Relaxed structures: F-43m InSb(110) on Fd-3m Si(110)

2 cells of InSb(110) on 3 of Si(110), with [001] along [1-1-2]; the film is strained by +1.9% and +1.9% in the plane and −1.2% along its normal. The learned potential PET-MAD placed the film on the substrate, for up to three pairs of terminations. DFT then relaxed up to 6 Å on each side of the interface, with the rest of the substrate held and the rest of the film rigid, and the same atoms of each slab alone.

The interface (6 H, 20 In, 20 Sb and 72 Si atoms), relaxed in r2SCAN+rVV10:
118
Lattice="3.8403 5.431 0 -7.6806 5.431 0 0 0 60.48" pbc="T T F"
H 0.008 2.223 7.708
H -5.749 4.58 7.708
H -1.909 4.58 7.708
H 1.932 4.58 7.708
H -3.832 7.654 7.708
H 0.008 7.654 7.708
Si 0.008 1.355 8.924
Si -5.753 5.451 8.923
Si -1.913 5.451 8.923
Si 1.927 5.451 8.923
Si -3.832 6.786 8.924
Si 0.008 6.786 8.924
Si -3.835 2.723 10.824
Si 0.006 2.723 10.824
Si -5.754 4.077 10.822
Si -1.914 4.077 10.822
Si 1.927 4.077 10.822
Si -3.835 8.154 10.824
Si 0.004 1.359 12.736
Si -5.758 5.435 12.738
Si -1.918 5.435 12.738
Si 1.922 5.435 12.738
Si -3.836 6.79 12.736
Si 0.004 6.79 12.736
Si -3.84 2.716 14.651
Si 0 2.716 14.651
Si -5.76 4.073 14.651
Si -1.92 4.073 14.651
Si 1.92 4.073 14.651
Si -3.84 8.146 14.651
Si 0 1.358 16.571
Si -5.76 5.431 16.571
Si -1.92 5.431 16.571
Si 1.92 5.431 16.571
Si -3.84 6.789 16.571
Si 0 6.789 16.571
Si -3.84 2.716 18.491
Si 0 2.716 18.491
Si -5.76 4.073 18.491
Si -1.92 4.073 18.491
Si 1.92 4.073 18.491
Si -3.84 8.146 18.491
Si 0 1.358 20.411
Si -5.76 5.431 20.411
Si -1.92 5.431 20.411
Si 1.92 5.431 20.411
Si -3.84 6.789 20.411
Si 0 6.789 20.411
Si -3.84 2.716 22.331
Si 0 2.716 22.331
Si -5.76 4.073 22.331
Si -1.92 4.073 22.331
Si 1.92 4.073 22.331
Si -3.84 8.146 22.331
Si 0 1.358 24.252
Si -5.76 5.431 24.252
Si -1.92 5.431 24.252
Si 1.92 5.431 24.252
Si -3.84 6.789 24.252
Si 0 6.789 24.252
Si -0.003 2.718 26.167
Si -5.749 4.082 26.17
Si -1.946 4.07 26.179
Si 1.921 4.065 26.162
Si -3.826 8.146 26.2
Si -0.022 8.142 26.161
Si 1.896 5.484 28.028
Si 0.042 1.324 28.053
Si -5.696 5.415 28.105
Si -1.961 5.372 28.142
Si -0.074 6.758 28.06
Si -3.84 6.852 28.184
Si 0.072 2.582 30.013
Si -1.923 3.839 29.962
Si 1.764 4.204 29.968
Si -0.017 8.018 30.032
Si -3.845 8.411 30.046
Si -5.711 4.196 30.137
Sb 0.711 5.991 31.708
In -6.426 6.316 31.694
In -2.03 5.125 32.14
Sb -3.765 7.317 32.361
Sb -3.308 3.619 34.264
In -2.387 8.938 34.31
Sb 0.455 0.708 34.386
In 1.519 6.41 34.428
In 1.49 2.163 36.588
In -2.351 4.878 36.588
Sb 0.512 4.855 36.588
Sb -3.328 7.57 36.588
Sb 0.512 0.781 38.869
Sb -3.328 3.497 38.869
In 1.49 6.236 38.868
In -2.351 8.951 38.868
In 1.49 2.163 41.149
In -2.351 4.878 41.149
Sb 0.512 4.855 41.149
Sb -3.328 7.57 41.149
Sb 0.512 0.781 43.43
Sb -3.328 3.497 43.43
In 1.49 6.236 43.429
In -2.351 8.951 43.429
In 1.49 2.163 45.71
In -2.351 4.878 45.71
Sb 0.512 4.855 45.71
Sb -3.328 7.57 45.71
Sb 0.512 0.781 47.991
Sb -3.328 3.497 47.991
In 1.49 6.236 47.99
In -2.351 8.951 47.99
Sb 0.49 4.813 50.249
Sb -3.351 7.529 50.249
In 1.469 2.126 50.321
In -2.371 4.841 50.321
In 1.758 6.626 51.97
In -2.082 9.341 51.97
Sb 0.615 0.933 52.772
Sb -3.225 3.648 52.772

The strained slab of F-43m InSb(110) alone (20 In and 20 Sb atoms), relaxed in r2SCAN+rVV10:
40
Lattice="3.8403 5.431 0 -7.6806 5.431 0 0 0 34.56" pbc="T T F"
Sb 0.604 5.02 6.798
Sb -3.236 7.736 6.798
In 1.747 2.564 7.601
In -2.094 5.28 7.601
In 1.457 6.21 9.248
In -2.384 8.925 9.248
Sb 0.477 0.75 9.322
Sb -3.364 3.466 9.322
In 1.476 2.172 11.578
In -2.364 4.888 11.578
Sb 0.498 4.864 11.579
Sb -3.342 7.58 11.579
Sb 0.498 0.791 13.859
Sb -3.342 3.507 13.859
In 1.476 6.245 13.859
In -2.364 8.961 13.859
In 1.476 2.172 16.139
In -2.364 4.888 16.139
Sb 0.498 4.864 16.14
Sb -3.342 7.58 16.14
Sb 0.498 0.791 18.421
Sb -3.342 3.507 18.421
In 1.476 6.245 18.42
In -2.364 8.961 18.42
In 1.476 2.172 20.7
In -2.364 4.888 20.7
Sb 0.498 4.864 20.701
Sb -3.342 7.58 20.701
Sb 0.498 0.791 22.982
Sb -3.342 3.507 22.982
In 1.476 6.245 22.981
In -2.364 8.961 22.981
Sb 0.476 4.823 25.239
Sb -3.364 7.538 25.239
In 1.456 2.135 25.312
In -2.384 4.851 25.312
In 1.745 6.635 26.961
In -2.095 9.351 26.961
Sb 0.602 0.943 27.762
Sb -3.239 3.658 27.762
